Relaxed surfaces of BiScTi2Ru4 (I4/mmm)

Miller indices refer to the conventional cell with roughly a = 6.3 Å, c = 6.3 Å. A slab's termination, or an adsorbate's site, needn't be the most stable one. Unless it was free, the lattice is the bulk crystal's, which may come from another functional.

A (110) slab with N added as an adsorbate (2 Bi, 1 N, 8 Ru, 2 Sc and 4 Ti atoms), relaxed in RPBE with the first 8 atoms held:
17
Lattice="5.534 0 0 -1.8515 5.2151 0 0 0 21.6809" pbc="T T F"
Bi 0 0 5.88
Sc 1.841 2.608 6.225
Ru 2.767 0 6.502
Ru -0.926 2.608 6.502
Ru 0.921 1.304 8.46
Ti 3.688 1.304 8.46
Ti -0.005 3.911 8.46
Ru 2.762 3.911 8.46
Bi 1.858 2.596 10.69
Sc -1.847 5.212 10.715
Ru 2.779 0.007 10.854
Ru 4.606 2.594 10.854
Ti 0.155 3.798 12.893
Ru 0.915 1.247 13.015
Ru 2.814 3.936 13.015
Ti 3.645 1.334 13.119
N 5.124 0.29 14.021

A (110) slab with N added as an adsorbate (2 Bi, 1 N, 8 Ru, 2 Sc and 4 Ti atoms), relaxed in RPBE with the first 8 atoms held:
17
Lattice="5.534 0 0 -1.8515 5.2151 0 0 0 21.6809" pbc="T T F"
Bi 0 0 5.88
Sc 1.841 2.608 6.225
Ru 2.767 0 6.502
Ru -0.926 2.608 6.502
Ru 0.921 1.304 8.46
Ti 3.688 1.304 8.46
Ti -0.005 3.911 8.46
Ru 2.762 3.911 8.46
Sc 0 0 10.698
Bi 1.842 2.608 10.677
Ru 2.767 0 10.885
Ru -0.926 2.608 10.885
Ru 0.917 1.299 12.984
Ti 3.654 1.328 13.017
Ti 0.029 3.888 13.017
Ru 2.767 3.919 12.986
N 0.001 0.002 14.003

A (110) slab with N added as an adsorbate (2 Bi, 1 N, 8 Ru, 2 Sc and 4 Ti atoms), relaxed in RPBE with the first 8 atoms held:
17
Lattice="5.534 0 0 -1.8515 5.2151 0 0 0 21.6809" pbc="T T F"
Bi 0 0 5.88
Sc 1.841 2.608 6.225
Ru 2.767 0 6.502
Ru -0.926 2.608 6.502
Ru 0.921 1.304 8.46
Ti 3.688 1.304 8.46
Ti -0.005 3.911 8.46
Ru 2.762 3.911 8.46
Ru 2.734 0.008 10.709
Ru -0.923 2.61 10.709
Bi 1.849 2.615 10.733
Sc 5.505 0 10.758
Ti 3.579 1.311 13.027
Ru 0.822 1.355 12.956
Ru 2.516 4.144 12.976
Ti -0.037 4.027 13.056
N -0.628 2.405 13.896

A (110) slab (2 Bi, 8 Ru, 2 Sc and 4 Ti atoms), relaxed in RPBE with the first 8 atoms held:
16
Lattice="5.534 0 0 -1.8515 5.2151 0 0 0 21.6809" pbc="T T F"
Bi 0 0 5.88
Sc 1.841 2.608 6.225
Ru 2.767 0 6.502
Ru -0.926 2.608 6.502
Ru 0.921 1.304 8.46
Ti 3.688 1.304 8.46
Ti -0.005 3.911 8.46
Ru 2.762 3.911 8.46
Sc 5.516 0.013 10.738
Bi 1.85 2.602 10.729
Ru 2.747 0.005 10.762
Ru 4.597 2.625 10.762
Ti 3.701 1.294 12.949
Ti 0.045 3.876 12.942
Ru 0.599 1.45 12.992
Ru 2.517 4.166 12.992

A (101) slab (2 Bi, 8 Ru, 2 Sc and 4 Ti atoms), relaxed in RPBE with the first 8 atoms held:
16
Lattice="5.534 0 0 1.8413 5.2187 0 0 0 21.6762" pbc="T T F"
Ti 0.005 0.004 9.709
Ru 2.772 0.004 9.709
Ru 0.926 2.613 9.709
Bi 3.693 2.613 9.709
Sc 1.851 1.31 11.967
Ru 4.618 1.31 11.967
Ru 2.772 3.919 11.967
Ti 5.539 3.919 11.967
Sc 5.502 3.893 7.333
Ru 4.802 1.224 7.616
Ti 1.852 1.31 7.611
Ru 2.752 4.122 7.616
Ti 3.728 2.638 14.027
Ru 6.362 2.707 14.015
Ru 4.67 5.098 14.015
Bi 0.069 0.049 14.59

A (101) slab (2 Bi, 8 Ru, 2 Sc and 4 Ti atoms), relaxed in RPBE with the first 8 atoms held:
16
Lattice="5.534 0 0 1.8413 5.2187 0 0 0 21.6762" pbc="T T F"
Sc 5.502 3.893 6.083
Ru 4.802 1.224 6.366
Ti 1.852 1.31 6.361
Ru 2.752 4.122 6.366
Ti 0.005 0.004 8.459
Ru 2.772 0.004 8.459
Ru 0.926 2.613 8.459
Bi 3.693 2.613 8.459
Sc 1.803 1.276 10.741
Ru 4.612 1.299 10.747
Ru 2.76 3.917 10.747
Ti 5.6 3.963 10.764
Ti 3.722 2.634 12.781
Ru 6.365 2.701 12.797
Ru 4.664 5.104 12.797
Bi 0.062 0.044 13.38

A (101) slab with N added as an adsorbate (2 Bi, 1 N, 8 Ru, 2 Sc and 4 Ti atoms), relaxed in RPBE with the first 8 atoms held:
17
Lattice="5.534 0 0 1.8413 5.2187 0 0 0 21.6762" pbc="T T F"
Bi 0.069 0.049 5.836
Ti 3.728 2.638 6.399
Ru 6.362 2.707 6.412
Ru 4.67 5.098 6.412
Sc 1.851 1.31 8.459
Ru 4.618 1.31 8.459
Ru 2.772 3.919 8.459
Ti 5.539 3.919 8.459
Bi 3.698 2.617 10.702
Ti 7.34 5.194 10.728
Ru 2.749 0.009 10.794
Ru 0.923 2.59 10.795
Ru 4.603 1.17 12.907
Ru 2.635 3.953 12.906
Ti 1.834 1.298 13.009
Sc 5.435 3.846 13.131
N 0.379 0.268 14.002

A (101) slab (2 Bi, 8 Ru, 2 Sc and 4 Ti atoms), relaxed in RPBE with the first 8 atoms held:
16
Lattice="5.534 0 0 1.8413 5.2187 0 0 0 21.6762" pbc="T T F"
Bi 0.069 0.049 5.836
Ti 3.728 2.638 6.399
Ru 6.362 2.707 6.412
Ru 4.67 5.098 6.412
Sc 1.851 1.31 8.459
Ru 4.618 1.31 8.459
Ru 2.772 3.919 8.459
Ti 5.539 3.919 8.459
Bi 3.706 2.623 10.718
Ru 2.792 0 10.757
Ru 0.929 2.633 10.757
Ti 7.351 5.202 10.799
Ru 4.782 1.229 12.845
Ti 1.86 1.316 12.826
Ru 2.75 4.101 12.845
Sc 5.505 3.895 13.143
